Relaxed structures: P63/mmc GaS(0001) on P-3m1 CaMg2Sb2(0001)

7 cells of GaS(0001) on 4 of CaMg2Sb2(0001), with [1-540] along [11-20]; the film is strained by −1.7% and −1.7% in the plane and +1.3% along its normal. The learned potential PET-MAD placed the film on the substrate, for up to three pairs of terminations. DFT then relaxed up to 6 Å on each side of the interface, with the rest of the substrate held and the rest of the film rigid, and the same atoms of each slab alone.

The interface (12 Ca, 42 Ga, 24 Mg, 42 S and 24 Sb atoms), relaxed in r2SCAN+rVV10:
144
Lattice="9.3036 0 0 -4.6518 8.0572 0 0 0 57.6" pbc="T T F"
Mg 2.323 1.347 7.09
Mg 6.975 1.347 7.09
Mg -0.003 5.376 7.09
Mg 4.649 5.376 7.09
Sb -0.001 2.689 7.684
Sb 4.651 2.689 7.684
Sb -2.327 6.717 7.684
Sb 2.325 6.717 7.684
Ca 0.004 0.002 9.641
Ca 4.655 0.002 9.641
Ca -2.322 4.031 9.641
Ca 2.33 4.031 9.641
Sb 2.326 1.343 11.467
Sb 6.978 1.343 11.467
Sb 0 5.371 11.467
Sb 4.652 5.371 11.467
Mg 0 2.686 12.395
Mg 4.652 2.686 12.395
Mg -2.326 6.714 12.395
Mg 2.326 6.714 12.395
Mg 2.326 1.343 14.373
Mg 6.978 1.343 14.373
Mg 0 5.371 14.373
Mg 4.652 5.371 14.373
Sb 0 2.686 15.3
Sb 4.652 2.686 15.3
Sb -2.326 6.714 15.3
Sb 2.326 6.714 15.3
Ca 0 0 17.153
Ca 4.652 0 17.153
Ca -2.326 4.029 17.153
Ca 2.326 4.029 17.153
Sb 2.326 1.343 19.005
Sb 6.978 1.343 19.005
Sb 0 5.371 19.005
Sb 4.652 5.371 19.005
Mg 0 2.686 19.933
Mg 4.652 2.686 19.933
Mg -2.326 6.714 19.933
Mg 2.326 6.714 19.933
Mg 2.326 1.343 21.911
Mg 6.978 1.343 21.911
Mg 0 5.371 21.911
Mg 4.652 5.371 21.911
Sb 0 2.685 22.828
Sb 4.652 2.686 22.829
Sb -2.326 6.714 22.847
Sb 2.325 6.714 22.83
Ca 4.664 0.012 24.668
Ca 9.29 0.007 24.667
Ca 2.326 4.026 24.664
Ca 6.982 4.011 24.667
Sb 6.981 1.345 26.552
Sb 2.299 1.374 26.592
Sb 4.639 5.332 26.589
Sb 0.036 5.379 26.59
Mg -2.328 6.714 27.13
Mg 4.657 2.634 27.325
Mg -0.044 2.713 27.333
Mg 2.369 6.741 27.306
S 5.022 1.792 30.224
S -0.901 2.928 30.221
S 2.392 4.071 30.245
S 3.048 7.493 30.223
S 1.716 0.604 30.281
S 5.735 5.224 30.274
S -0.271 6.393 30.277
Ga 7.042 1.385 31.3
Ga 3.711 0.244 31.379
Ga 1.078 2.538 31.37
Ga 4.379 3.704 31.368
Ga -1.58 4.845 31.373
Ga 1.721 5.977 31.372
Ga 5.046 7.128 31.378
Ga 3.723 0.244 33.798
Ga 7.043 1.387 33.766
Ga 1.063 2.539 33.795
Ga 4.386 3.69 33.794
Ga -1.589 4.836 33.795
Ga 1.728 5.992 33.796
Ga 5.043 7.139 33.798
S 1.727 0.62 34.891
S 5.05 1.771 34.891
S -0.931 2.922 34.891
S 2.392 4.073 34.891
S 5.715 5.224 34.891
S -0.266 6.375 34.891
S 3.056 7.526 34.891
S 3.724 0.234 38.087
S 7.047 1.385 38.087
S 1.066 2.536 38.087
S 4.389 3.687 38.087
S -1.592 4.838 38.087
S 1.731 5.989 38.087
S 5.053 7.14 38.087
Ga 1.73 0.618 39.19
Ga 5.053 1.769 39.19
Ga -0.928 2.92 39.19
Ga 2.395 4.071 39.19
Ga 5.718 5.222 39.19
Ga -0.263 6.373 39.19
Ga 3.059 7.524 39.19
Ga 1.723 0.614 41.625
Ga 5.046 1.765 41.625
Ga -0.935 2.916 41.625
Ga 2.388 4.067 41.625
Ga 5.711 5.218 41.625
Ga -0.27 6.369 41.625
Ga 3.052 7.52 41.625
S 3.717 0.23 42.727
S 7.04 1.381 42.727
S 1.059 2.532 42.727
S 4.382 3.683 42.727
S -1.599 4.834 42.727
S 1.723 5.985 42.727
S 5.046 7.136 42.727
S 1.729 0.625 45.923
S 5.052 1.776 45.923
S -0.929 2.927 45.923
S 2.394 4.078 45.923
S 5.716 5.229 45.923
S -0.264 6.38 45.923
S 3.058 7.531 45.923
Ga 3.725 0.241 47.024
Ga 7.048 1.392 47.024
Ga 1.067 2.543 47.024
Ga 4.389 3.694 47.024
Ga -1.591 4.845 47.024
Ga 1.731 5.996 47.024
Ga 5.054 7.147 47.024
Ga 3.725 0.242 49.467
Ga 7.048 1.393 49.467
Ga 1.067 2.544 49.467
Ga 4.39 3.695 49.467
Ga -1.591 4.846 49.467
Ga 1.732 5.997 49.467
Ga 5.055 7.148 49.467
S 1.732 0.626 50.573
S 5.055 1.778 50.573
S -0.926 2.929 50.573
S 2.396 4.08 50.573
S 5.719 5.231 50.573
S -0.262 6.382 50.573
S 3.061 7.533 50.573

The strained slab of P63/mmc GaS(0001) alone (42 Ga and 42 S atoms), relaxed in r2SCAN+rVV10:
84
Lattice="9.3036 0 0 -4.6518 8.0572 0 0 0 33.6" pbc="T T F"
S 1.73 0.623 6.633
S 5.05 1.774 6.633
S -0.93 2.922 6.633
S 2.394 4.074 6.634
S 5.717 5.227 6.633
S -0.265 6.377 6.634
S 3.059 7.528 6.634
Ga 3.724 0.238 7.741
Ga 7.044 1.388 7.739
Ga 1.064 2.539 7.74
Ga 4.388 3.692 7.74
Ga -1.593 4.84 7.74
Ga 1.729 5.992 7.74
Ga 5.053 7.144 7.74
Ga 3.723 0.238 10.183
Ga 7.045 1.389 10.182
Ga 1.064 2.54 10.183
Ga 4.387 3.691 10.183
Ga -1.593 4.841 10.182
Ga 1.729 5.993 10.183
Ga 5.051 7.144 10.182
S 1.727 0.622 11.285
S 5.05 1.773 11.285
S -0.931 2.924 11.285
S 2.392 4.075 11.285
S 5.715 5.226 11.285
S -0.266 6.377 11.285
S 3.056 7.528 11.285
S 3.724 0.236 14.481
S 7.047 1.387 14.481
S 1.066 2.538 14.481
S 4.389 3.689 14.481
S -1.592 4.84 14.481
S 1.731 5.992 14.481
S 5.053 7.143 14.481
Ga 1.73 0.62 15.584
Ga 5.053 1.771 15.584
Ga -0.928 2.922 15.584
Ga 2.395 4.073 15.584
Ga 5.717 5.224 15.584
Ga -0.264 6.375 15.584
Ga 3.059 7.526 15.584
Ga 1.723 0.616 18.02
Ga 5.046 1.767 18.02
Ga -0.935 2.918 18.02
Ga 2.388 4.069 18.02
Ga 5.71 5.22 18.02
Ga -0.27 6.371 18.02
Ga 3.052 7.522 18.02
S 3.717 0.232 19.121
S 7.04 1.383 19.121
S 1.059 2.534 19.121
S 4.381 3.685 19.121
S -1.599 4.836 19.121
S 1.723 5.987 19.121
S 5.046 7.138 19.121
S 1.729 0.627 22.317
S 5.052 1.778 22.317
S -0.929 2.929 22.317
S 2.394 4.08 22.317
S 5.716 5.231 22.317
S -0.265 6.382 22.317
S 3.058 7.533 22.317
Ga 3.725 0.243 23.418
Ga 7.047 1.394 23.418
Ga 1.067 2.545 23.418
Ga 4.389 3.696 23.418
Ga -1.592 4.847 23.418
Ga 1.731 5.998 23.418
Ga 5.054 7.149 23.418
Ga 3.725 0.244 25.862
Ga 7.048 1.395 25.862
Ga 1.067 2.546 25.862
Ga 4.39 3.697 25.862
Ga -1.591 4.848 25.862
Ga 1.732 5.999 25.862
Ga 5.054 7.15 25.862
S 1.732 0.629 26.967
S 5.054 1.78 26.967
S -0.926 2.931 26.967
S 2.396 4.082 26.967
S 5.719 5.233 26.967
S -0.262 6.384 26.967
S 3.061 7.535 26.967
